Relaxed point defects in LaSb3S6 (P21/c)

Each is one defect in a periodic cell, named by the atoms that it adds and removes. Nearby atoms may have rearranged, and its site needn't be the most stable one. Unless it was free, the lattice is the bulk crystal's, which may come from another functional.

S in place of one Sb atom (La8S49Sb23, charge +1), loosely relaxed in r2SCAN:
80
Lattice="8.0179 -10.9925 -0.0223 -8.0179 -10.9925 0.0223 7.7844 0 -11.701" pbc="T T T"
Sb 9.037 -18.748 -11.351
S 4.884 -12.375 -11.286
Sb 9.013 -7.773 -11.339
Sb 4.874 -7.427 -11.322
Sb 12.879 -7.445 -11.346
S 0.702 -12.458 -11.202
S 8.661 -12.47 -11.237
S 12.912 -12.437 -11.211
S 6.615 -17.106 -10.278
S 6.636 -6.097 -10.276
S 10.918 -6.261 -10.244
S 2.903 -6.237 -10.229
Sb 6.79 -21.551 -9.903
Sb 6.743 -10.557 -9.912
La 10.808 -11.166 -9.565
La 2.818 -11.133 -9.559
S 4.842 -19.952 -9.27
S 4.843 -8.923 -9.266
S 0.761 -8.973 -9.199
S 8.754 -8.991 -9.221
S 6.922 -14.494 -8.357
S 6.915 -3.496 -8.36
S 2.792 -14.518 -8.293
S 10.864 -14.426 -8.295
La 4.876 -16.693 -8.038
La 4.881 -5.677 -8
Sb 0.82 -16.1 -7.654
Sb 8.948 -16.025 -7.664
S 4.753 -11.781 -7.374
S 1.074 -11.604 -7.304
S 9.056 -11.6 -7.313
S 4.771 -0.741 -7.326
S 7.043 -17.952 -6.343
S 2.795 -17.868 -6.296
Sb 6.598 -13.276 -6.255
Sb 2.819 -12.973 -6.314
S 6.962 -6.979 -6.343
S 2.823 -6.824 -6.261
Sb -1.381 -13.242 -6.219
Sb 2.787 -1.907 -6.219
Sb 9.198 -8.651 -5.587
Sb 1.123 -8.564 -5.599
S 5.016 -15.179 -5.483
S 0.783 -15.095 -5.371
Sb -3.015 -9.118 -5.446
S 5.022 -4.125 -5.448
S 0.768 -4.027 -5.389
S 4.908 -8.984 -4.846
S 3.023 -21.237 -4.378
S -1.28 -10.423 -4.377
S 6.432 -10.224 -4.398
S 3.21 -10.077 -4.354
Sb 6.996 -5.804 -4.187
Sb -1.126 -5.931 -4.058
La 2.945 -16.349 -3.715
La 2.888 -5.268 -3.727
S 0.88 -18.474 -3.417
S -3.043 -7.551 -3.423
S 0.883 -7.488 -3.404
S 4.965 -7.509 -3.315
S 2.921 -13.051 -2.45
S -0.989 -13.021 -2.485
S 7.029 -12.964 -2.521
S 2.946 -2.06 -2.436
La -3.041 -10.854 -2.14
La 4.931 -10.947 -1.985
Sb 0.971 -11.43 -1.773
Sb 1.052 -0.412 -1.75
S 1.165 -15.908 -1.475
S -3.15 -15.81 -1.523
S 4.891 -15.755 -1.513
S 1.13 -4.895 -1.466
S -0.911 -9.56 -0.478
S 7.11 -9.579 -0.49
Sb -5.097 -14.606 -0.392
Sb 2.913 -14.589 -0.412
Sb -1.244 -14.225 -0.358
S 2.868 -9.662 -0.41
S -5.121 -9.621 -0.422
Sb -1.227 -3.257 -0.402

La in place of one S atom (La9S47Sb24, charge +1), loosely relaxed in r2SCAN:
80
Lattice="8.0179 -10.9925 -0.0223 -8.0179 -10.9925 0.0223 7.7844 0 -11.701" pbc="T T T"
Sb 9.013 -18.796 -11.302
Sb 5.002 -18.41 -11.29
S 0.649 -12.488 -11.279
S 4.936 -12.44 -11.289
S 12.911 -12.303 -11.311
S 8.707 -12.42 -11.234
Sb 9.255 -7.769 -11.204
Sb 4.875 -7.431 -10.994
Sb 6.701 -11.019 -10.384
S 11.059 -6.145 -10.287
S 6.741 -17.069 -10.214
S 2.887 -6.169 -10.128
Sb 6.791 -21.526 -9.892
La 2.723 -11.355 -9.564
La 10.859 -11.176 -9.484
S 6.572 -6.62 -9.361
S 4.908 -19.92 -9.26
S 4.547 -9.209 -9.324
S 0.791 -9.03 -9.181
S 9.211 -8.892 -9.043
S 2.89 -14.23 -8.408
S 10.73 -14.102 -8.359
S 6.933 -14.411 -8.296
S 6.902 -3.413 -8.291
La 4.824 -16.441 -7.971
La 4.573 -5.222 -7.851
La 6.793 -9.389 -7.566
Sb 0.73 -16.04 -7.51
Sb 8.766 -15.959 -7.527
S 5.005 -11.631 -7.486
S 8.687 -11.507 -7.318
S 4.869 -0.581 -7.29
S 0.91 -11.582 -7.243
S 6.989 -17.721 -6.369
Sb -1.097 -12.872 -6.294
Sb 6.838 -12.915 -6.257
S 2.839 -17.824 -6.238
Sb 2.871 -13.103 -6.208
S 2.859 -6.887 -6.212
Sb 3.03 -2.059 -6.065
Sb 7.019 -6.586 -5.688
Sb 5.019 -20.017 -5.467
Sb 9.242 -8.545 -5.458
S 4.808 -15.019 -5.42
S 1.011 -14.755 -5.394
Sb 0.953 -8.82 -5.428
S 4.738 -3.763 -5.371
S 0.942 -3.926 -5.288
Sb 4.632 -8.813 -5.201
S 6.632 -10.324 -4.554
S -1.113 -10.311 -4.415
S 2.774 -10.346 -4.397
S 3.243 -21.266 -4.306
Sb -1.126 -5.851 -4.024
S 0.383 -18.03 -3.679
La 2.946 -16.268 -3.725
La 3.014 -5.463 -3.691
S -3.001 -7.481 -3.409
S 0.774 -7.463 -3.37
S 4.722 -7.766 -3.058
S -0.903 -13.019 -2.539
S 7.018 -12.972 -2.5
S 2.96 -13.04 -2.39
S 2.993 -2.041 -2.438
La 4.984 -10.752 -2.185
La -2.972 -10.837 -2.13
Sb 1.013 -11.433 -1.861
Sb 1.092 -0.416 -1.816
S -3.009 -15.781 -1.538
S 1.139 -15.893 -1.404
S 4.849 -15.762 -1.423
S 1.278 -4.966 -1.408
S -0.882 -9.516 -0.585
Sb -1.022 -14.515 -0.548
S 7.164 -9.526 -0.491
Sb -5 -14.625 -0.406
S -5.121 -9.702 -0.427
Sb 2.965 -14.581 -0.345
S 2.954 -9.63 -0.33
Sb -1.248 -3.109 -0.34

La in place of one S atom (La9S47Sb24, charge +3), loosely relaxed in r2SCAN:
80
Lattice="8.0179 -10.9925 -0.0223 -8.0179 -10.9925 0.0223 7.7844 0 -11.701" pbc="T T T"
Sb 4.85 -7.535 -11.391
Sb 9.162 -18.907 -11.274
S 8.597 -12.557 -11.289
S 4.837 -12.368 -11.33
Sb 8.876 -7.933 -11.32
S 0.71 -12.645 -11.233
S 12.821 -12.558 -11.239
Sb 12.584 -7.677 -11.098
S 6.486 -17.219 -10.421
S 6.588 -6.151 -10.375
S 2.84 -6.291 -10.313
S 10.803 -6.32 -10.185
Sb 6.633 -10.665 -9.891
Sb 6.728 -21.682 -9.834
La 2.82 -11.29 -9.533
La 10.718 -11.317 -9.48
S 4.778 -8.989 -9.303
S 0.711 -9.107 -9.159
S 8.656 -9.092 -9.184
S 4.807 -20.111 -9.108
S 2.957 -14.287 -8.481
S 6.877 -3.464 -8.471
S 6.935 -14.388 -8.383
S 10.843 -14.37 -8.319
La 4.833 -16.543 -8.117
La 4.823 -5.665 -8.127
Sb 8.841 -5.08 -7.853
Sb 8.922 -15.923 -7.677
S 4.775 -0.746 -7.343
S 0.985 -11.666 -7.193
S 9.035 -11.592 -7.154
S 4.757 -11.588 -7.149
S 7.16 -6.857 -6.821
S 6.982 -17.925 -6.37
S 2.812 -17.834 -6.37
Sb -1.169 -13.108 -6.358
Sb 2.849 -13.093 -6.326
S 2.746 -6.87 -6.335
Sb 6.641 -13.204 -6.238
Sb 2.813 -1.911 -6.152
Sb 0.864 -8.499 -5.705
S 0.811 -15.015 -5.594
Sb 4.951 -20.098 -5.502
S 5.039 -15.156 -5.536
Sb 9.265 -8.7 -5.481
S 4.915 -4.211 -5.524
S 0.807 -4.031 -5.37
Sb 5.148 -8.435 -4.971
Sb 6.636 -5.744 -4.696
S 3.012 -21.309 -4.415
S -1.307 -10.409 -4.429
Sb -1.205 -5.922 -4.023
La 2.894 -16.248 -3.837
S 6.881 -9.767 -3.806
La 2.852 -5.534 -3.712
S -3.115 -7.524 -3.474
S 1.182 -18.44 -3.369
S 0.712 -7.565 -3.444
S 4.002 -8.251 -2.802
S 6.978 -13.069 -2.562
S 2.821 -13.114 -2.542
S -1.046 -13.017 -2.541
S 2.934 -2.147 -2.507
La -3.083 -10.879 -2.174
La 4.88 -11.005 -2.012
La -1.219 -18.252 -1.853
Sb 0.87 -11.476 -1.802
Sb 0.96 -0.602 -1.803
S -3.053 -15.895 -1.712
S 4.779 -15.805 -1.552
S 0.928 -15.873 -1.533
S 1.141 -4.997 -1.483
Sb 2.806 -14.608 -0.463
S 7.035 -9.804 -0.461
S -0.954 -9.629 -0.464
Sb 2.891 -3.66 -0.485
Sb -1.226 -14.296 -0.432
S -5.13 -9.724 -0.358
Sb -1.332 -3.349 -0.416
S 2.825 -9.819 -0.225

La in place of one S atom (La9S47Sb24, charge +5), loosely relaxed in r2SCAN:
80
Lattice="8.0179 -10.9925 -0.0223 -8.0179 -10.9925 0.0223 7.7844 0 -11.701" pbc="T T T"
Sb 4.941 -7.51 -11.371
S 12.887 -12.453 -11.297
S 0.658 -12.432 -11.276
S 4.825 -12.331 -11.31
Sb 8.813 -7.725 -11.313
Sb 9.299 -18.857 -11.218
S 8.624 -12.493 -11.229
Sb 12.515 -7.619 -11.133
S 6.709 -6.11 -10.377
S 6.452 -17.176 -10.344
S 2.947 -6.237 -10.266
S 10.76 -6.229 -10.163
Sb 6.78 -21.623 -10.018
Sb 6.765 -10.513 -9.807
La 10.778 -11.239 -9.559
La 2.801 -11.23 -9.542
S 4.794 -20.054 -9.165
S 0.767 -9.068 -9.165
S 8.72 -8.993 -9.188
S 4.832 -8.912 -9.247
S 6.95 -3.474 -8.45
S 6.95 -14.473 -8.338
S 2.784 -14.437 -8.26
S 10.867 -14.416 -8.319
La 4.918 -5.679 -8.075
La 4.853 -16.649 -8.016
Sb 8.865 -5.022 -7.832
Sb 8.905 -15.946 -7.724
S 4.869 -0.759 -7.39
S 4.743 -11.825 -7.293
S 0.938 -11.679 -7.28
S 9.13 -11.575 -7.228
S 6.938 -7.08 -6.497
S 7 -18.007 -6.378
Sb -1.224 -13.058 -6.368
S 2.888 -18.028 -6.295
S 3.072 -7.213 -6.278
Sb 2.814 -12.923 -6.166
Sb 2.858 -1.915 -6.201
Sb 6.612 -13.4 -6.129
Sb 5.068 -20.041 -5.568
S 4.982 -15.173 -5.457
Sb 0.888 -9.048 -5.454
Sb 4.685 -8.9 -5.5
Sb 9.361 -8.819 -5.507
S 5.009 -4.2 -5.471
S 0.804 -15.181 -5.407
S 0.88 -4.139 -5.376
Sb 6.886 -5.568 -4.618
S 3.153 -21.369 -4.47
S -1.128 -10.468 -4.505
S 2.898 -10.43 -4.45
Sb -1.02 -6.084 -4.064
La 2.976 -16.556 -3.712
La 2.971 -5.618 -3.702
S -2.962 -7.714 -3.397
S 0.86 -7.675 -3.381
S 1.061 -18.701 -3.313
S 4.929 -7.932 -3.213
S 7.005 -12.829 -2.672
S -1.006 -13.006 -2.474
S 2.943 -2.015 -2.477
S 2.878 -13.064 -2.439
La -2.997 -10.833 -2.166
La 4.787 -10.864 -2.026
Sb 0.975 -11.451 -1.782
Sb 1.057 -0.42 -1.85
S 1.142 -15.852 -1.568
S 4.874 -15.756 -1.558
S -3.144 -15.734 -1.632
S 1.131 -4.915 -1.595
La -0.968 -17.755 -1.49
S 7.025 -9.579 -0.581
Sb -1.247 -3.22 -0.58
Sb 2.876 -3.606 -0.507
Sb 2.945 -14.574 -0.425
S -5.03 -9.662 -0.359
S -0.937 -9.562 -0.401
Sb -1.273 -14.051 -0.267
S 2.835 -9.68 -0.346

La in place of one S atom (La9S47Sb24, charge -1), loosely relaxed in r2SCAN:
80
Lattice="8.0179 -10.9925 -0.0223 -8.0179 -10.9925 0.0223 7.7844 0 -11.701" pbc="T T T"
Sb 9.057 -18.863 -11.45
Sb 4.967 -18.381 -11.275
S 12.899 -12.288 -11.316
Sb 9.165 -7.725 -11.296
S 0.696 -12.483 -11.219
S 8.668 -12.365 -11.2
S 4.908 -12.283 -11.234
Sb 4.839 -7.347 -11.187
Sb 6.7 -10.899 -10.335
S 11.008 -6.165 -10.302
S 6.629 -17.014 -10.162
S 2.86 -6.119 -10.238
S 6.594 -6.129 -10.032
Sb 6.839 -21.499 -9.862
La 10.819 -11.144 -9.476
La 2.796 -11.193 -9.419
S 4.89 -19.93 -9.259
S 0.776 -8.944 -9.22
S 4.652 -8.898 -9.212
S 9.064 -8.863 -9.141
S 2.955 -14.149 -8.501
S 10.774 -14.211 -8.384
S 6.917 -14.422 -8.288
S 6.878 -3.438 -8.327
La 4.675 -5.422 -7.975
La 4.726 -16.409 -7.95
Sb 8.763 -15.971 -7.56
S 5.058 -11.591 -7.456
Sb 8.515 -5.234 -7.547
La 6.87 -9.41 -7.381
S 0.754 -11.505 -7.32
S 8.739 -11.54 -7.349
S 4.872 -0.647 -7.344
S 6.926 -17.716 -6.401
Sb -1.076 -12.907 -6.309
Sb 6.875 -12.904 -6.267
S 2.836 -17.933 -6.161
Sb 2.94 -13.269 -6.224
S 2.843 -6.924 -6.233
Sb 3.098 -2.123 -6.12
Sb 6.859 -6.507 -5.557
Sb 4.939 -20.048 -5.479
S 1.025 -14.841 -5.477
S 4.737 -14.938 -5.418
Sb 0.861 -8.987 -5.442
S 4.78 -3.841 -5.445
Sb 4.531 -8.718 -5.284
S 0.939 -3.977 -5.308
Sb 9.062 -8.435 -5.132
S 6.626 -10.331 -4.535
S -1.106 -10.352 -4.431
S 2.69 -10.371 -4.395
S -4.719 -10.439 -4.319
Sb -1.071 -5.963 -4.03
La 2.873 -16.422 -3.689
La 3.04 -5.459 -3.735
S -2.961 -7.557 -3.391
S 0.786 -7.505 -3.392
S 4.655 -7.801 -3.073
S 1.293 -18.656 -2.896
S -0.939 -12.969 -2.475
S 7.045 -12.932 -2.485
S 2.931 -12.993 -2.391
S 3.048 -2.026 -2.392
La 4.963 -10.72 -2.205
La -2.961 -10.8 -2.127
Sb 1.033 -11.386 -1.847
Sb 1.092 -0.428 -1.781
S -2.968 -15.799 -1.547
S 4.795 -15.731 -1.486
S 1.339 -4.943 -1.466
S 1.053 -15.809 -1.384
S -0.889 -9.438 -0.577
Sb -1.015 -14.482 -0.496
S 7.192 -9.541 -0.506
Sb -4.939 -14.64 -0.396
Sb 2.951 -14.56 -0.34
S -5.082 -9.715 -0.314
S 2.924 -9.637 -0.349
Sb -1.229 -3.063 -0.303

La in place of one S atom (La9S47Sb24, charge -3), relaxed in r2SCAN:
80
Lattice="8.0179 -10.9925 -0.0223 -8.0179 -10.9925 0.0223 7.7844 0 -11.701" pbc="T T T"
Sb 9.025 -18.958 -11.542
S 12.967 -12.208 -11.35
Sb 4.906 -18.348 -11.276
Sb 9.084 -7.797 -11.349
S 0.714 -12.488 -11.232
S 4.936 -12.357 -11.226
Sb 4.866 -7.35 -11.188
S 8.642 -12.545 -10.991
Sb 6.783 -11 -10.291
S 10.942 -6.204 -10.291
S 2.96 -6.038 -10.205
S 6.544 -16.976 -10.139
S 6.709 -6.164 -10.12
Sb 6.809 -21.524 -9.887
La 2.833 -11.206 -9.471
La 10.828 -11.192 -9.498
S 4.877 -19.951 -9.303
S 0.785 -8.968 -9.267
S 4.596 -8.884 -9.213
S 9.027 -8.924 -9.191
S 3.002 -14.122 -8.488
S 10.832 -14.081 -8.388
S 7.071 -3.335 -8.369
S 6.878 -14.372 -8.239
La 4.869 -5.167 -8.079
La 4.682 -16.388 -7.891
Sb 8.708 -15.971 -7.581
S 5.036 -11.557 -7.364
La 6.765 -9.34 -7.371
Sb 8.756 -5.355 -7.364
S 0.948 -11.504 -7.287
S 8.716 -11.46 -7.316
S 4.895 -0.526 -7.33
S 6.967 -17.693 -6.481
S 2.972 -6.433 -6.413
Sb -1.037 -12.897 -6.347
S 2.749 -17.788 -6.187
Sb 2.951 -13.211 -6.212
Sb 6.939 -12.865 -6.235
Sb 3.131 -2.041 -6.115
Sb 3.976 -8.562 -5.712
Sb 6.797 -6.509 -5.663
Sb 1.123 -9.18 -5.461
Sb 4.917 -20.12 -5.415
S 4.761 -14.933 -5.358
S 1.04 -14.767 -5.4
S 0.972 -3.909 -5.355
S 4.865 -3.664 -5.419
Sb 8.834 -8.552 -4.975
S -1.294 -10.454 -4.36
S 6.87 -10.236 -4.448
S 3.188 -21.361 -4.249
S 2.305 -10.855 -4.068
Sb -1.004 -6.005 -4.081
La 2.907 -16.338 -3.678
La 3.08 -5.369 -3.739
S 0.905 -7.498 -3.504
S 4.366 -7.93 -3.371
S -2.947 -7.488 -3.414
S 1.162 -18.504 -2.851
S -0.912 -13.098 -2.528
S 7.031 -12.95 -2.489
S 3.012 -2.118 -2.415
La 4.908 -10.684 -2.331
S 3.013 -13.093 -2.245
La -2.965 -10.919 -2.138
Sb 1.108 -11.493 -1.882
Sb 1.072 -0.494 -1.828
S -3.013 -15.856 -1.54
S 1.288 -4.961 -1.466
S 4.854 -15.714 -1.417
S 1.119 -15.819 -1.271
Sb -0.982 -14.475 -0.485
S -0.931 -9.498 -0.525
S 7.211 -9.546 -0.523
Sb -4.973 -14.701 -0.372
S -5.072 -9.741 -0.366
S 2.927 -9.703 -0.38
Sb -1.215 -3.069 -0.287
Sb 2.998 -14.656 -0.153

La in place of one S atom (La9S47Sb24, charge +2, atomic moments summing to 0.5 μB), relaxed in r2SCAN:
80
Lattice="8.0179 -10.9925 -0.0223 -8.0179 -10.9925 0.0223 7.7844 0 -11.701" pbc="T T T"
Sb 8.972 -18.759 -11.299
Sb 4.99 -18.415 -11.322
S 0.638 -12.49 -11.282
S 4.917 -12.412 -11.289
S 12.899 -12.313 -11.321
S 8.694 -12.396 -11.239
Sb 9.246 -7.748 -11.221
Sb 4.854 -7.437 -11.028
Sb 6.691 -11.004 -10.387
S 6.762 -17.088 -10.254
S 11.06 -6.131 -10.283
S 2.858 -6.16 -10.152
Sb 6.773 -21.518 -9.904
La 2.711 -11.304 -9.594
La 10.85 -11.15 -9.513
S 6.571 -6.583 -9.454
S 4.899 -19.891 -9.267
S 4.53 -9.164 -9.297
S 0.77 -9.022 -9.186
S 9.188 -8.878 -9.058
S 10.727 -14.107 -8.387
S 6.901 -14.452 -8.322
S 2.8 -14.359 -8.307
S 6.947 -3.397 -8.293
La 4.862 -16.559 -7.965
La 4.58 -5.241 -7.924
Sb 8.788 -15.948 -7.554
La 6.797 -9.352 -7.561
Sb 0.834 -15.928 -7.544
S 4.893 -11.693 -7.485
S 8.631 -11.527 -7.357
S 4.879 -0.585 -7.314
S 0.973 -11.602 -7.219
S 7.035 -17.755 -6.351
Sb 6.811 -12.965 -6.277
Sb -1.122 -12.888 -6.274
S 2.823 -17.838 -6.216
Sb 2.85 -13.034 -6.151
S 2.9 -6.847 -6.221
Sb 3.036 -2.052 -6.109
Sb 5.02 -19.986 -5.475
Sb 9.251 -8.583 -5.477
S 4.856 -15.113 -5.425
Sb 0.937 -8.774 -5.426
S 4.766 -3.765 -5.422
S 0.94 -14.818 -5.338
S 0.93 -3.903 -5.315
Sb 4.638 -8.847 -5.237
Sb 6.994 -6.48 -5.023
S 6.603 -10.371 -4.603
S 3.22 -21.256 -4.352
S -1.105 -10.284 -4.437
S 2.818 -10.327 -4.372
Sb -1.146 -5.812 -4.033
La 2.967 -16.286 -3.709
La 3.006 -5.412 -3.704
S 0.656 -18.361 -3.429
S -2.991 -7.486 -3.403
S 0.806 -7.437 -3.372
S 4.848 -7.7 -3.138
S -0.918 -12.988 -2.548
S 7.014 -12.989 -2.519
S 2.946 -13.036 -2.4
S 2.999 -2.034 -2.449
La 4.998 -10.795 -2.201
La -2.991 -10.813 -2.134
Sb 1.003 -11.418 -1.866
Sb 1.1 -0.407 -1.815
S -3.003 -15.777 -1.56
S 1.096 -15.871 -1.433
S 4.829 -15.775 -1.424
S 1.281 -4.957 -1.412
Sb -1.019 -14.503 -0.567
S -0.89 -9.504 -0.587
S 7.138 -9.524 -0.5
Sb -4.989 -14.619 -0.416
Sb 2.945 -14.58 -0.36
S -5.142 -9.712 -0.442
S 2.963 -9.594 -0.365
Sb -1.246 -3.112 -0.356

La in place of one S atom (La9S47Sb24, charge -2, atomic moments summing to 0.5 μB), relaxed in r2SCAN:
80
Lattice="8.0179 -10.9925 -0.0223 -8.0179 -10.9925 0.0223 7.7844 0 -11.701" pbc="T T T"
Sb 9.044 -18.939 -11.515
S 12.962 -12.222 -11.35
Sb 4.924 -18.351 -11.283
Sb 9.116 -7.791 -11.33
S 0.721 -12.48 -11.232
S 4.935 -12.342 -11.242
Sb 4.865 -7.368 -11.141
S 8.659 -12.536 -11.016
Sb 6.797 -11.011 -10.306
S 10.963 -6.197 -10.294
S 6.563 -16.978 -10.152
S 2.926 -6.059 -10.205
S 6.688 -6.17 -10.047
Sb 6.813 -21.52 -9.899
La 2.828 -11.202 -9.466
La 10.833 -11.189 -9.5
S 4.883 -19.945 -9.302
S 0.788 -8.967 -9.259
S 4.593 -8.878 -9.162
S 9.06 -8.914 -9.166
S 2.959 -14.154 -8.493
S 10.812 -14.103 -8.387
S 7.019 -3.37 -8.35
S 6.853 -14.378 -8.251
La 4.791 -5.216 -8.041
La 4.69 -16.418 -7.908
Sb 8.694 -15.939 -7.594
Sb 8.643 -5.316 -7.46
S 5.009 -11.58 -7.374
La 6.811 -9.4 -7.382
S 0.91 -11.514 -7.274
S 8.714 -11.507 -7.32
S 4.898 -0.557 -7.338
S 6.974 -17.717 -6.466
S 2.894 -6.503 -6.363
Sb -1.047 -12.907 -6.325
S 2.731 -17.836 -6.184
Sb 2.911 -13.239 -6.227
Sb 6.895 -12.885 -6.217
Sb 3.118 -2.041 -6.118
Sb 4.154 -8.49 -5.627
Sb 6.789 -6.531 -5.571
Sb 4.937 -20.049 -5.479
S 4.748 -14.956 -5.382
S 0.991 -14.837 -5.43
Sb 1.062 -9.164 -5.382
S 0.945 -3.911 -5.35
S 4.84 -3.701 -5.428
Sb 8.923 -8.538 -5.051
S 6.775 -10.247 -4.512
S -1.17 -10.348 -4.443
S 3.283 -21.372 -4.291
S 2.353 -10.804 -4.068
Sb -1.029 -5.974 -4.086
La 2.902 -16.364 -3.679
La 3.045 -5.341 -3.717
S 0.862 -7.485 -3.458
S -2.948 -7.505 -3.427
S 4.415 -7.864 -3.295
S 1.181 -18.552 -2.891
S -0.912 -13.058 -2.554
S 7.051 -12.943 -2.492
S 3.035 -2.086 -2.406
S 3.015 -13.086 -2.258
La 4.942 -10.689 -2.327
La -2.922 -10.875 -2.138
Sb 1.134 -11.47 -1.874
Sb 1.088 -0.472 -1.815
S -3.011 -15.839 -1.541
S 4.859 -15.73 -1.422
S 1.281 -4.941 -1.448
S 1.113 -15.826 -1.306
Sb -1.002 -14.463 -0.524
S -0.911 -9.483 -0.515
S 7.216 -9.539 -0.528
Sb -4.969 -14.678 -0.373
S -5.05 -9.73 -0.362
S 2.932 -9.695 -0.376
Sb -1.222 -3.076 -0.302
Sb 2.994 -14.66 -0.182

Sb in place of one S atom (La8S47Sb25, charge -1), relaxed in r2SCAN:
80
Lattice="8.0179 -10.9925 -0.0223 -8.0179 -10.9925 0.0223 7.7844 0 -11.701" pbc="T T T"
Sb 9.02 -18.827 -11.397
Sb 9.05 -7.79 -11.366
S 4.942 -12.377 -11.253
S 12.897 -12.375 -11.29
Sb 4.847 -7.434 -11.316
Sb 12.899 -7.41 -11.294
S 0.656 -12.46 -11.211
S 8.704 -12.471 -11.227
S 2.847 -6.271 -10.255
S 6.546 -6.07 -10.252
S 6.619 -17.085 -10.201
S 10.924 -6.247 -10.223
Sb 6.769 -21.589 -9.928
Sb 6.748 -10.591 -9.929
La 2.811 -11.229 -9.55
La 10.804 -11.184 -9.551
S 4.841 -19.978 -9.278
S 4.809 -9.005 -9.315
S 0.759 -9.021 -9.242
S 8.78 -8.988 -9.241
S 6.92 -3.448 -8.36
S 6.901 -14.435 -8.305
S 2.921 -14.292 -8.343
S 10.736 -14.296 -8.322
La 4.688 -5.428 -8.113
La 4.827 -16.554 -7.972
Sb 0.846 -16.089 -7.64
Sb 8.864 -16.033 -7.573
S 4.825 -11.63 -7.279
S 1.077 -11.532 -7.285
S 9.041 -11.516 -7.261
S 4.779 -0.723 -7.328
Sb 6.961 -7.118 -6.59
S 6.977 -17.867 -6.369
S 2.781 -17.843 -6.304
Sb 2.801 -12.921 -6.263
S 2.823 -6.827 -6.28
Sb -1.368 -13.284 -6.184
Sb 6.63 -13.187 -6.194
Sb 2.805 -1.831 -6.181
Sb 9.111 -8.725 -5.558
Sb 4.895 -9.09 -5.459
S 4.988 -4.091 -5.471
S 4.97 -15.068 -5.406
S 0.817 -15.015 -5.409
Sb -2.994 -9.136 -5.413
Sb 1.1 -8.785 -5.429
S 0.799 -4.014 -5.315
S 6.702 -10.378 -4.405
S -1.107 -10.332 -4.379
S -4.76 -10.446 -4.26
S 2.866 -10.286 -4.254
Sb -1.133 -5.9 -4.081
Sb 6.897 -6.024 -3.975
La 2.912 -16.36 -3.741
La 2.939 -5.331 -3.73
S 4.915 -7.582 -3.376
S -3.047 -7.545 -3.419
S 0.865 -7.45 -3.367
S 0.894 -18.544 -3.338
S -0.952 -13.036 -2.499
S 7.025 -12.996 -2.512
S 2.958 -13.043 -2.424
S 2.974 -2.074 -2.378
La -2.95 -10.887 -2.12
La 4.979 -10.833 -2.148
Sb 1.05 -11.436 -1.786
Sb 1.05 -0.449 -1.78
S 1.154 -15.882 -1.479
S -3.134 -15.755 -1.454
S 4.873 -15.757 -1.525
S 1.171 -4.902 -1.448
S 7.107 -9.579 -0.507
S -0.886 -9.531 -0.462
Sb 2.914 -14.594 -0.403
Sb -1.207 -14.254 -0.374
S -5.119 -9.683 -0.432
S 2.894 -9.65 -0.418
Sb -1.256 -3.241 -0.387
Sb -5.094 -14.611 -0.336
